Relaxed structures from a DFT study of Mo on Rh's site at the top of the slip by 1/6[11-2] on (111) in Rh (Fm-3m)

They can include metastable forms and reference structures, such as a clean host or a free molecule. Learned potentials proposed many of the starting structures, and made any amorphous part.

A guest at one site (MoRh119), relaxed in r2SCAN with the slip held:
120
Lattice="8.0634 -4.6554 0 0 9.3109 0 -0.5913 1.2104 22.0072" pbc="T T T"
Rh 5.376 -1.552 1.064
Rh 1.345 0.776 1.066
Rh 4.031 0.776 1.068
Rh 6.719 0.776 1.063
Rh -0.002 3.105 1.069
Rh 2.688 3.104 1.066
Rh 5.378 3.104 1.07
Rh 1.344 5.431 1.064
Rh 4.031 5.431 1.063
Rh 6.72 5.431 1.063
Rh 0 7.759 1.063
Rh 2.688 7.757 1.069
Rh 4.031 -0.775 3.259
Rh 6.722 -0.777 3.258
Rh 0.001 1.552 3.258
Rh 2.688 1.552 3.268
Rh 5.374 1.551 3.26
Rh 1.346 3.879 3.26
Rh 4.03 3.878 3.26
Rh 6.716 3.877 3.256
Rh 0 6.207 3.26
Rh 2.688 6.209 3.258
Rh 5.376 6.208 3.26
Rh 1.345 8.536 3.258
Rh 5.386 -0.005 5.437
Rh 2.689 4.669 5.437
Rh -0.014 9.302 5.429
Rh 6.724 -2.331 5.457
Rh 2.688 0.002 5.462
Rh 1.346 2.327 5.462
Rh 4.031 2.327 5.463
Rh 6.716 2.325 5.458
Rh 0.003 4.655 5.458
Rh 5.372 4.654 5.458
Rh 1.343 6.988 5.457
Rh 4.033 6.987 5.458
Rh 5.377 -1.551 7.649
Rh -0.006 3.109 7.643
Rh 1.346 5.432 7.649
Rh 6.722 5.429 7.646
Rh -0.001 7.762 7.646
Rh 2.689 7.752 7.644
Rh 1.359 0.785 7.67
Rh 4.018 0.784 7.677
Rh 6.717 0.774 7.651
Rh 2.688 3.089 7.676
Rh 5.38 3.106 7.651
Rh 4.028 5.429 7.651
Rh 4.026 -0.768 9.832
Rh 6.719 -0.776 9.832
Rh 0.017 1.562 9.821
Rh 5.362 1.557 9.831
Rh 1.347 3.871 9.829
Rh 4.029 3.865 9.83
Rh 6.727 3.883 9.835
Rh -0.003 6.211 9.836
Rh 2.688 6.207 9.833
Rh 5.378 6.203 9.836
Rh 1.36 8.545 9.821
Mo 2.666 1.539 9.855
Rh 4.778 -1.893 12.112
Rh 7.468 -1.894 12.114
Rh 0.752 0.434 12.108
Rh 3.454 0.434 12.1
Rh 6.127 0.436 12.113
Rh 2.103 2.774 12.097
Rh 4.783 2.762 12.123
Rh 7.47 2.763 12.115
Rh 0.75 5.086 12.111
Rh 3.442 5.088 12.114
Rh 6.127 5.088 12.114
Rh 2.094 7.415 12.114
Rh 7.476 -3.442 14.294
Rh 3.438 -1.126 14.313
Rh 6.125 -1.116 14.297
Rh 2.098 1.212 14.291
Rh 4.784 1.212 14.301
Rh 7.472 1.211 14.298
Rh 0.744 3.54 14.313
Rh 3.441 3.537 14.301
Rh 6.133 3.541 14.301
Rh 2.096 5.862 14.296
Rh 4.785 5.865 14.298
Rh 0.757 8.196 14.295
Rh 6.129 -2.669 16.489
Rh 2.095 -0.341 16.49
Rh 4.784 -0.341 16.49
Rh 7.47 -0.34 16.492
Rh 0.753 1.985 16.489
Rh 3.44 1.986 16.486
Rh 6.129 1.989 16.492
Rh 2.097 4.314 16.489
Rh 4.786 4.314 16.492
Rh 7.473 4.315 16.49
Rh 0.753 6.642 16.489
Rh 3.44 6.639 16.491
Rh 4.784 -1.894 18.685
Rh 7.472 -1.893 18.686
Rh 0.753 0.435 18.685
Rh 3.441 0.434 18.684
Rh 6.129 0.433 18.683
Rh 2.097 2.762 18.681
Rh 4.784 2.763 18.685
Rh 7.472 2.762 18.684
Rh 0.753 5.09 18.686
Rh 3.44 5.091 18.682
Rh 6.128 5.09 18.685
Rh 2.096 7.418 18.686
Rh 7.472 -3.444 20.878
Rh 3.44 -1.117 20.879
Rh 6.129 -1.117 20.879
Rh 2.097 1.211 20.879
Rh 4.784 1.211 20.879
Rh 7.472 1.21 20.879
Rh 0.754 3.538 20.88
Rh 3.44 3.536 20.88
Rh 6.128 3.538 20.879
Rh 2.097 5.865 20.878
Rh 4.784 5.865 20.879
Rh 0.753 8.194 20.879

A guest at one site (MoRh119), relaxed in r2SCAN with the slip held:
120
Lattice="8.0634 -4.6554 0 0 9.3109 0 -0.5913 1.2104 22.0072" pbc="T T T"
Rh 5.377 -1.553 1.062
Rh 1.344 0.776 1.07
Rh 4.031 0.776 1.064
Rh 6.719 0.776 1.066
Rh 0.001 3.103 1.064
Rh 2.687 3.103 1.063
Rh 5.375 3.103 1.064
Rh 1.344 5.434 1.063
Rh 4.032 5.431 1.066
Rh 6.72 5.431 1.063
Rh 0.001 7.759 1.063
Rh 2.687 7.759 1.064
Rh 4.042 -0.782 3.241
Rh 1.344 3.892 3.24
Rh 6.709 3.873 3.24
Rh 6.724 -0.778 3.262
Rh 5.372 1.549 3.262
Rh 0.002 1.551 3.264
Rh 2.686 1.551 3.266
Rh 4.028 3.877 3.262
Rh 0 6.211 3.263
Rh 2.689 6.211 3.262
Rh 5.378 6.206 3.262
Rh 1.344 8.537 3.265
Rh 6.716 -2.326 5.457
Rh 2.676 0.007 5.473
Rh 5.376 -0.002 5.457
Rh 1.344 2.316 5.472
Rh 4.036 2.329 5.456
Rh 6.718 2.329 5.457
Rh 0.002 4.656 5.458
Rh 2.687 4.656 5.457
Rh 5.375 4.654 5.456
Rh 1.344 6.979 5.458
Rh 4.033 6.985 5.458
Rh 0.009 9.315 5.467
Rh 5.374 -1.55 7.648
Rh 6.72 0.777 7.65
Rh 0.007 3.086 7.649
Rh 5.375 3.104 7.646
Rh 1.344 5.429 7.648
Rh 4.032 5.43 7.65
Rh 6.742 5.431 7.646
Rh 0.011 7.779 7.647
Mo 1.353 0.782 7.687
Rh 4.007 0.774 7.651
Rh 2.674 3.082 7.65
Rh 2.677 7.774 7.651
Rh 4.033 -0.78 9.839
Rh 6.715 -0.775 9.83
Rh -0.004 1.538 9.824
Rh 2.703 1.561 9.833
Rh 5.383 1.554 9.829
Rh 1.341 3.883 9.837
Rh 4.037 3.884 9.829
Rh 6.717 3.878 9.833
Rh 0.004 6.202 9.83
Rh 2.687 6.203 9.83
Rh 5.374 6.213 9.83
Rh 1.329 8.538 9.825
Rh 4.784 -1.894 12.116
Rh 7.472 -1.879 12.13
Rh 0.754 0.435 12.112
Rh 3.437 0.433 12.115
Rh 6.125 0.437 12.112
Rh 2.093 2.761 12.115
Rh 4.781 2.76 12.115
Rh 7.473 2.763 12.109
Rh 0.752 5.09 12.115
Rh 3.44 5.086 12.112
Rh 6.129 5.091 12.109
Rh 2.109 7.409 12.13
Rh 7.472 -3.446 14.295
Rh 3.442 -1.118 14.306
Rh 6.128 -1.117 14.298
Rh 2.095 1.209 14.295
Rh 4.784 1.211 14.298
Rh 7.47 1.212 14.296
Rh 0.753 3.541 14.305
Rh 3.441 3.537 14.298
Rh 6.129 3.539 14.297
Rh 2.097 5.866 14.297
Rh 4.785 5.864 14.296
Rh 0.752 8.194 14.295
Rh 6.128 -2.67 16.489
Rh 2.097 -0.342 16.49
Rh 4.785 -0.341 16.488
Rh 7.472 -0.341 16.49
Rh 0.753 1.985 16.488
Rh 3.44 1.987 16.488
Rh 6.128 1.987 16.489
Rh 2.096 4.315 16.487
Rh 4.785 4.314 16.489
Rh 7.472 4.314 16.488
Rh 0.752 6.642 16.489
Rh 3.44 6.641 16.49
Rh 4.785 -1.893 18.684
Rh 7.473 -1.893 18.684
Rh 0.752 0.436 18.684
Rh 3.439 0.435 18.684
Rh 6.129 0.434 18.684
Rh 2.096 2.761 18.684
Rh 4.783 2.762 18.684
Rh 7.473 2.763 18.684
Rh 0.753 5.09 18.683
Rh 3.441 5.089 18.684
Rh 6.128 5.09 18.683
Rh 2.097 7.417 18.685
Rh 7.473 -3.445 20.878
Rh 3.441 -1.117 20.877
Rh 6.127 -1.116 20.881
Rh 2.095 1.211 20.879
Rh 4.785 1.211 20.876
Rh 7.472 1.211 20.877
Rh 0.753 3.538 20.879
Rh 3.442 3.538 20.882
Rh 6.128 3.538 20.877
Rh 2.096 5.866 20.876
Rh 4.784 5.866 20.877
Rh 0.753 8.191 20.881

A guest at one site (MoRh119), relaxed in r2SCAN with the slip held:
120
Lattice="8.0634 -4.6554 0 0 9.3109 0 -0.5913 1.2104 22.0072" pbc="T T T"
Rh 4.043 0.769 1.045
Rh 1.344 5.445 1.045
Rh 6.708 5.425 1.046
Rh 5.379 -1.555 1.066
Rh 1.344 0.778 1.069
Rh 6.724 0.774 1.067
Rh 0.002 3.103 1.067
Rh 2.686 3.103 1.068
Rh 5.373 3.101 1.067
Rh 4.028 5.43 1.067
Rh -0.001 7.764 1.067
Rh 2.689 7.764 1.067
Rh 4.033 -0.775 3.262
Rh 6.716 -0.774 3.26
Rh 0.009 1.557 3.273
Rh 2.678 1.557 3.275
Rh 5.376 1.551 3.262
Rh 1.344 3.87 3.273
Rh 4.036 3.881 3.26
Rh 6.719 3.88 3.263
Rh 0.002 6.208 3.262
Rh 2.687 6.208 3.262
Rh 5.375 6.206 3.262
Rh 1.344 8.531 3.261
Rh 6.74 -2.328 5.457
Rh 2.678 0.019 5.459
Rh 5.376 0 5.458
Mo 1.343 2.327 5.455
Rh 4.012 2.328 5.459
Rh 6.72 2.328 5.457
Rh 0.011 4.637 5.457
Rh 2.678 4.638 5.457
Rh 5.375 4.655 5.457
Rh 1.344 6.984 5.457
Rh 4.031 6.983 5.457
Rh 0.01 9.329 5.458
Rh 5.376 -1.55 7.649
Rh 1.343 0.787 7.639
Rh 6.719 0.774 7.649
Rh 0.01 3.098 7.637
Rh 2.676 3.097 7.634
Rh 5.376 3.105 7.649
Rh 1.344 5.436 7.65
Rh 4.033 5.43 7.649
Rh 0.002 7.758 7.649
Rh 2.686 7.76 7.649
Rh 4.036 0.774 7.651
Rh 6.716 5.429 7.651
Rh 4.027 -0.775 9.832
Rh -0.003 1.55 9.834
Rh 2.687 1.555 9.83
Rh 5.374 1.555 9.835
Rh 1.346 3.878 9.829
Rh 6.723 3.881 9.831
Rh -0.002 6.202 9.832
Rh 2.689 6.204 9.834
Rh 5.378 6.21 9.831
Rh 6.711 -0.768 9.858
Rh 4.041 3.884 9.858
Rh 1.347 8.523 9.857
Rh 4.786 -1.893 12.113
Rh 7.474 -1.892 12.116
Rh 0.754 0.436 12.116
Rh 3.441 0.434 12.115
Rh 6.125 0.435 12.119
Rh 2.096 2.761 12.109
Rh 4.784 2.762 12.121
Rh 7.472 2.763 12.112
Rh 0.753 5.091 12.114
Rh 3.439 5.09 12.12
Rh 6.129 5.09 12.112
Rh 2.095 7.416 12.118
Rh 7.472 -3.445 14.297
Rh 3.44 -1.118 14.297
Rh 6.128 -1.118 14.299
Rh 2.097 1.211 14.298
Rh 4.784 1.211 14.298
Rh 7.472 1.21 14.297
Rh 0.754 3.538 14.295
Rh 3.44 3.538 14.299
Rh 6.129 3.539 14.298
Rh 2.096 5.866 14.297
Rh 4.785 5.866 14.298
Rh 0.752 8.194 14.299
Rh 6.129 -2.669 16.488
Rh 2.097 -0.341 16.489
Rh 4.785 -0.342 16.489
Rh 7.473 -0.342 16.489
Rh 0.753 1.987 16.488
Rh 3.439 1.987 16.489
Rh 6.128 1.986 16.488
Rh 2.096 4.313 16.489
Rh 4.784 4.314 16.489
Rh 7.473 4.315 16.489
Rh 0.752 6.641 16.488
Rh 3.44 6.641 16.488
Rh 4.784 -1.894 18.681
Rh 7.472 -1.893 18.683
Rh 0.753 0.433 18.686
Rh 3.441 0.434 18.682
Rh 6.127 0.435 18.686
Rh 2.096 2.763 18.684
Rh 4.785 2.762 18.681
Rh 7.472 2.762 18.681
Rh 0.753 5.09 18.684
Rh 3.442 5.091 18.686
Rh 6.128 5.09 18.682
Rh 2.096 7.418 18.681
Rh 7.472 -3.444 20.876
Rh 3.44 -1.118 20.878
Rh 6.129 -1.118 20.875
Rh 2.096 1.211 20.876
Rh 4.787 1.209 20.875
Rh 7.473 1.21 20.875
Rh 0.753 3.538 20.883
Rh 3.44 3.538 20.876
Rh 6.128 3.538 20.878
Rh 2.096 5.865 20.876
Rh 4.782 5.865 20.876
Rh 0.753 8.197 20.875

A guest at one site (MoRh119), relaxed in r2SCAN with the slip held:
120
Lattice="8.0634 -4.6554 0 0 9.3109 0 -0.5913 1.2104 22.0072" pbc="T T T"
Rh 5.377 -1.551 1.067
Rh 1.353 0.781 1.08
Rh 4.023 0.781 1.08
Rh 6.719 0.774 1.067
Rh -0.004 3.106 1.065
Rh 2.688 3.094 1.079
Rh 5.38 3.106 1.065
Rh 1.346 5.432 1.067
Rh 4.03 5.431 1.067
Rh 6.72 5.43 1.067
Rh -0.001 7.761 1.067
Rh 2.688 7.755 1.065
Rh 4.021 -0.757 3.263
Rh 6.72 -0.776 3.262
Rh 0.019 1.552 3.261
Mo 2.687 1.551 3.26
Rh 5.357 1.552 3.262
Rh 1.354 3.861 3.261
Rh 4.022 3.861 3.261
Rh 6.72 3.879 3.262
Rh 0 6.207 3.262
Rh 2.688 6.207 3.262
Rh 5.375 6.207 3.262
Rh 1.354 8.553 3.262
Rh 2.688 0.009 5.445
Rh 1.354 2.323 5.444
Rh 4.021 2.322 5.445
Rh 6.72 -2.327 5.457
Rh 5.38 -0.002 5.459
Rh 6.719 2.329 5.458
Rh -0.001 4.655 5.458
Rh 2.688 4.66 5.458
Rh 5.376 4.654 5.457
Rh 1.345 6.983 5.457
Rh 4.031 6.983 5.458
Rh -0.004 9.309 5.459
Rh 5.372 -1.55 7.649
Rh 1.347 0.777 7.648
Rh 4.029 0.776 7.648
Rh 6.716 0.779 7.649
Rh 2.687 3.102 7.647
Rh 1.343 5.427 7.648
Rh 4.032 5.427 7.649
Rh 6.723 5.435 7.649
Rh 0.004 7.761 7.649
Rh -0.012 3.109 7.671
Rh 5.389 3.111 7.67
Rh 2.687 7.746 7.671
Rh 4.032 -0.776 9.836
Rh 6.721 -0.773 9.838
Rh 0 1.55 9.838
Rh 2.688 1.552 9.83
Rh 5.374 1.551 9.836
Rh 1.345 3.88 9.835
Rh 4.03 3.879 9.837
Rh 6.718 3.879 9.836
Rh 0 6.208 9.834
Rh 2.69 6.206 9.837
Rh 5.376 6.207 9.834
Rh 1.343 8.536 9.838
Rh 4.784 -1.893 12.115
Rh 7.472 -1.893 12.117
Rh 0.753 0.435 12.115
Rh 3.44 0.435 12.113
Rh 6.128 0.433 12.112
Rh 2.096 2.761 12.11
Rh 4.784 2.762 12.115
Rh 7.472 2.763 12.114
Rh 0.753 5.09 12.115
Rh 3.44 5.091 12.112
Rh 6.129 5.09 12.115
Rh 2.096 7.418 12.116
Rh 7.472 -3.445 14.297
Rh 3.44 -1.117 14.298
Rh 6.128 -1.117 14.297
Rh 2.097 1.211 14.297
Rh 4.783 1.211 14.296
Rh 7.472 1.21 14.296
Rh 0.754 3.538 14.297
Rh 3.439 3.537 14.297
Rh 6.128 3.538 14.297
Rh 2.097 5.865 14.296
Rh 4.784 5.865 14.296
Rh 0.753 8.194 14.298
Rh 6.128 -2.669 16.486
Rh 2.097 -0.343 16.49
Rh 4.785 -0.341 16.486
Rh 7.471 -0.341 16.49
Rh 0.753 1.986 16.488
Rh 3.439 1.987 16.488
Rh 6.128 1.986 16.486
Rh 2.097 4.314 16.488
Rh 4.786 4.314 16.49
Rh 7.472 4.314 16.486
Rh 0.753 6.642 16.486
Rh 3.44 6.642 16.486
Rh 4.784 -1.893 18.683
Rh 7.473 -1.894 18.68
Rh 0.753 0.435 18.681
Rh 3.44 0.436 18.681
Rh 6.131 0.433 18.68
Rh 2.097 2.763 18.687
Rh 4.784 2.762 18.681
Rh 7.472 2.762 18.683
Rh 0.753 5.089 18.681
Rh 3.44 5.089 18.681
Rh 6.126 5.089 18.68
Rh 2.097 7.421 18.68
Rh 7.461 -3.452 20.858
Rh 3.441 -1.113 20.88
Rh 6.132 -1.121 20.879
Rh 2.096 1.213 20.881
Rh 4.796 1.204 20.858
Rh 7.476 1.209 20.879
Rh 0.754 3.537 20.88
Rh 3.439 3.537 20.881
Rh 6.125 3.535 20.879
Rh 2.097 5.879 20.857
Rh 4.78 5.864 20.879
Rh 0.752 8.198 20.879

A guest at one site (MoRh119), relaxed in r2SCAN with the slip held:
120
Lattice="8.0634 -4.6554 0 0 9.3109 0 -0.5913 1.2104 22.0072" pbc="T T T"
Rh 5.375 -1.551 1.067
Mo 1.344 0.776 1.066
Rh 4.011 0.776 1.068
Rh 6.72 0.776 1.067
Rh 0.01 3.086 1.065
Rh 2.677 3.085 1.067
Rh 5.376 3.104 1.067
Rh 1.344 5.431 1.067
Rh 4.031 5.431 1.067
Rh 6.739 5.432 1.066
Rh 0.01 7.778 1.067
Rh 2.678 7.777 1.068
Rh 0.009 1.546 3.249
Rh 1.344 8.545 3.249
Rh 4.036 -0.778 3.264
Rh 6.718 -0.777 3.261
Rh 2.679 1.547 3.251
Rh 5.376 1.553 3.262
Rh 1.344 3.884 3.263
Rh 4.033 3.878 3.261
Rh 6.715 3.877 3.263
Rh 0.002 6.207 3.261
Rh 2.686 6.206 3.262
Rh 5.376 6.209 3.262
Rh 6.709 -2.321 5.479
Rh 2.686 0.001 5.457
Rh 5.372 0.003 5.458
Rh 1.344 2.326 5.456
Rh 4.043 2.334 5.48
Rh 6.724 2.329 5.458
Rh -0.001 4.651 5.457
Rh 2.688 4.651 5.457
Rh 5.379 4.658 5.458
Rh 1.344 6.97 5.479
Rh 4.028 6.985 5.458
Rh 0.002 9.312 5.456
Rh 1.344 0.776 7.646
Rh 5.373 -1.551 7.653
Rh 4.032 0.776 7.653
Rh 6.72 0.776 7.65
Rh 0 3.103 7.653
Rh 2.688 3.103 7.653
Rh 5.379 3.105 7.654
Rh 1.344 5.428 7.654
Rh 4.032 5.431 7.65
Rh 6.72 5.432 7.652
Rh 0.001 7.76 7.652
Rh 2.687 7.759 7.653
Rh 4.032 -0.778 9.831
Rh 6.72 -0.775 9.836
Rh 0.001 1.552 9.831
Rh 2.687 1.552 9.833
Rh 5.375 1.552 9.836
Rh 1.342 3.88 9.831
Rh 4.031 3.879 9.836
Rh 6.719 3.88 9.831
Rh 0.001 6.208 9.835
Rh 2.688 6.207 9.837
Rh 5.377 6.207 9.836
Rh 1.344 8.535 9.833
Rh 4.785 -1.893 12.113
Rh 7.473 -1.894 12.114
Rh 0.752 0.435 12.112
Rh 3.44 0.436 12.113
Rh 6.128 0.434 12.113
Rh 2.098 2.762 12.113
Rh 4.783 2.762 12.114
Rh 7.473 2.763 12.113
Rh 0.752 5.09 12.112
Rh 3.439 5.089 12.113
Rh 6.129 5.09 12.112
Rh 2.097 7.418 12.114
Rh 7.473 -3.445 14.296
Rh 3.44 -1.117 14.294
Rh 6.126 -1.117 14.298
Rh 2.096 1.211 14.296
Rh 4.785 1.21 14.295
Rh 7.472 1.21 14.294
Rh 0.753 3.538 14.296
Rh 3.443 3.539 14.3
Rh 6.128 3.538 14.294
Rh 2.096 5.866 14.294
Rh 4.784 5.866 14.294
Rh 0.753 8.192 14.298
Rh 6.129 -2.67 16.484
Rh 2.096 -0.341 16.485
Rh 4.787 -0.342 16.484
Rh 7.473 -0.342 16.485
Rh 0.753 1.986 16.491
Rh 3.439 1.986 16.485
Rh 6.128 1.986 16.487
Rh 2.095 4.314 16.485
Rh 4.782 4.313 16.485
Rh 7.472 4.315 16.484
Rh 0.753 6.645 16.484
Rh 3.44 6.642 16.487
Rh 4.788 -1.896 18.684
Rh 7.474 -1.894 18.685
Rh 0.753 0.436 18.686
Rh 3.452 0.428 18.663
Rh 6.133 0.433 18.684
Rh 2.095 2.761 18.686
Rh 4.781 2.759 18.684
Rh 7.471 2.767 18.684
Rh 0.752 5.103 18.663
Rh 3.436 5.088 18.684
Rh 6.116 5.084 18.662
Rh 2.097 7.422 18.684
Rh 7.482 -3.44 20.892
Rh 3.441 -1.116 20.879
Rh 6.124 -1.115 20.877
Rh 2.087 1.216 20.892
Rh 4.784 1.209 20.879
Rh 7.474 1.211 20.879
Rh 0.753 3.528 20.891
Rh 3.445 3.54 20.878
Rh 6.127 3.539 20.879
Rh 2.095 5.866 20.88
Rh 4.784 5.864 20.879
Rh 0.753 8.189 20.878
